Relaxed point defects in Bi2WO6 (Pca21)

Each is one defect in a periodic cell, named by the atoms that it adds and removes. Nearby atoms may have rearranged, and its site needn't be the most stable one. Unless it was free, the lattice is the bulk crystal's, which may come from another functional.

Co in place of one Bi atom (Bi31CoO96W16, charge -3, atomic moments summing to 2.9 μB), relaxed in r2SCAN:
144
Lattice="0 0 -10.9997 10.9602 0 -5.4998 0 -16.569 0" pbc="T T T"
W 10.946 -4.175 -16.271
O 10.555 -2.313 -16.033
O 9.797 -8.191 -14.97
O 9.508 -0.006 -15.006
O 9.759 -12.771 -14.885
O 9.535 -4.341 -14.765
Bi 8.081 -15.329 -13.785
Bi 8.44 -9.435 -13.815
Bi 10.803 -1.33 -13.842
W 5.506 -12.423 -13.617
W 8.175 -4.101 -13.568
O 10.544 -10.649 -13.256
O 5.916 -14.204 -13.183
O 5.025 -10.662 -13.237
O 7.78 -5.911 -13.245
O 8.557 -2.267 -13.231
O 4.028 -8.284 -12.256
O 6.763 -8.235 -12.28
O 9.471 -8.243 -12.213
O 4.174 -0.015 -12.246
O 6.903 -0.028 -12.239
O 9.65 -0.007 -12.247
O 3.973 -12.799 -12.125
O 9.451 -12.763 -12.131
O 6.717 -3.797 -12.102
O 4.095 -4.431 -12.023
O 9.544 -4.378 -12.009
O 6.785 -12.065 -11.903
Bi 5.391 -9.522 -11.068
Bi 10.861 -9.466 -11.119
Bi 2.647 -7.001 -11.09
Bi 8.102 -6.943 -11.091
Bi 2.863 -1.324 -11.056
Bi 8.346 -1.32 -11.071
Bi 0.117 -15.32 -11.043
Bi 5.6 -15.33 -11.032
W 2.735 -12.441 -10.869
W 8.214 -12.426 -10.866
W 5.454 -4.139 -10.806
W 10.926 -4.113 -10.82
O 7.805 -14.212 -10.459
O 3.237 -10.688 -10.478
O 8.679 -10.671 -10.451
O 5.855 -5.95 -10.509
O 10.556 -2.288 -10.467
O 2.318 -14.218 -10.446
O 5.056 -2.318 -10.448
O 0.375 -5.937 -10.284
O 1.544 -8.392 -9.681
O 4.222 -8.271 -9.521
O 6.95 -8.266 -9.526
O 9.691 -8.253 -9.496
O 1.286 -0.027 -9.485
O 4.03 -0.003 -9.492
O 6.768 -0.018 -9.484
O 9.515 -0.002 -9.492
O 4.278 -12.809 -9.371
O 9.769 -12.814 -9.39
O 1.435 -3.718 -9.359
O 4.048 -4.458 -9.28
O 9.568 -4.422 -9.271
O 6.92 -3.84 -9.344
O 1.469 -12.095 -9.149
O 6.947 -12.112 -9.145
Co 0.44 -7.127 -8.568
Bi 2.602 -15.337 -8.276
Bi 8.089 -15.33 -8.279
Bi 2.878 -9.55 -8.341
Bi 8.389 -9.512 -8.295
Bi 5.642 -6.974 -8.32
Bi 5.33 -1.316 -8.305
Bi 10.816 -1.317 -8.308
W 0.024 -12.429 -8.118
W 5.505 -12.433 -8.113
W 2.693 -4.132 -8.074
W 8.209 -4.149 -8.05
O 5.061 -10.656 -7.761
O 10.524 -10.663 -7.791
O 7.824 -5.969 -7.76
O 2.111 -5.927 -7.839
O 0.415 -14.209 -7.691
O 5.907 -14.213 -7.666
O 3.137 -2.323 -7.714
O 8.617 -2.33 -7.703
O 1.245 -8.23 -6.924
O 4.029 -8.251 -6.792
O 6.792 -8.244 -6.76
O 9.648 0 -6.751
O 4.164 -16.566 -6.745
O 9.53 -8.232 -6.744
O 1.427 -0.028 -6.74
O 6.92 -0.02 -6.734
O 3.973 -12.764 -6.62
O 9.45 -12.768 -6.628
O 6.713 -3.855 -6.632
O 1.243 -3.791 -6.605
O 4.049 -4.517 -6.535
O 9.567 -4.498 -6.49
O 1.303 -12.087 -6.407
O 6.782 -12.074 -6.405
Bi 2.498 -6.912 -5.733
Bi 5.356 -9.482 -5.561
Bi 8.14 -6.938 -5.559
Bi 2.865 -1.318 -5.564
Bi 8.366 -1.332 -5.562
Bi 0.107 -15.34 -5.532
Bi 5.605 -15.325 -5.535
Bi 10.875 -9.465 -5.502
W 2.729 -12.432 -5.363
W 8.213 -12.411 -5.366
W 5.433 -4.147 -5.331
O 3.182 -10.652 -4.989
O 8.67 -10.647 -4.999
O 0.373 -5.934 -5.028
O 5.884 -5.939 -4.996
O 5.062 -2.313 -5.036
O 2.332 -14.213 -4.949
O 7.806 -14.2 -4.938
O 1.446 -8.243 -4.098
O 4.221 -8.265 -4.01
O 6.964 -8.224 -4.028
O 1.285 -0.016 -3.982
O 4.025 -0.01 -3.997
O 6.76 -0.021 -3.979
O 4.278 -12.78 -3.881
O 6.884 -3.805 -3.859
O 4.075 -4.402 -3.794
O 1.422 -3.829 -3.847
O 1.475 -12.102 -3.647
O 6.94 -12.082 -3.649
Bi 2.864 -9.507 -2.861
Bi 0.15 -6.948 -2.852
Bi 2.603 -15.328 -2.779
Bi 5.615 -6.948 -2.838
Bi 5.327 -1.316 -2.818
W 0.021 -12.425 -2.622
W 2.716 -4.15 -2.564
O 2.383 -5.981 -2.303
O 0.431 -14.211 -2.167
O 3.083 -2.319 -2.21
O 1.289 -8.246 -1.33
O 1.436 -0.018 -1.234
O 1.255 -3.946 -1.096
O 1.315 -12.067 -0.909
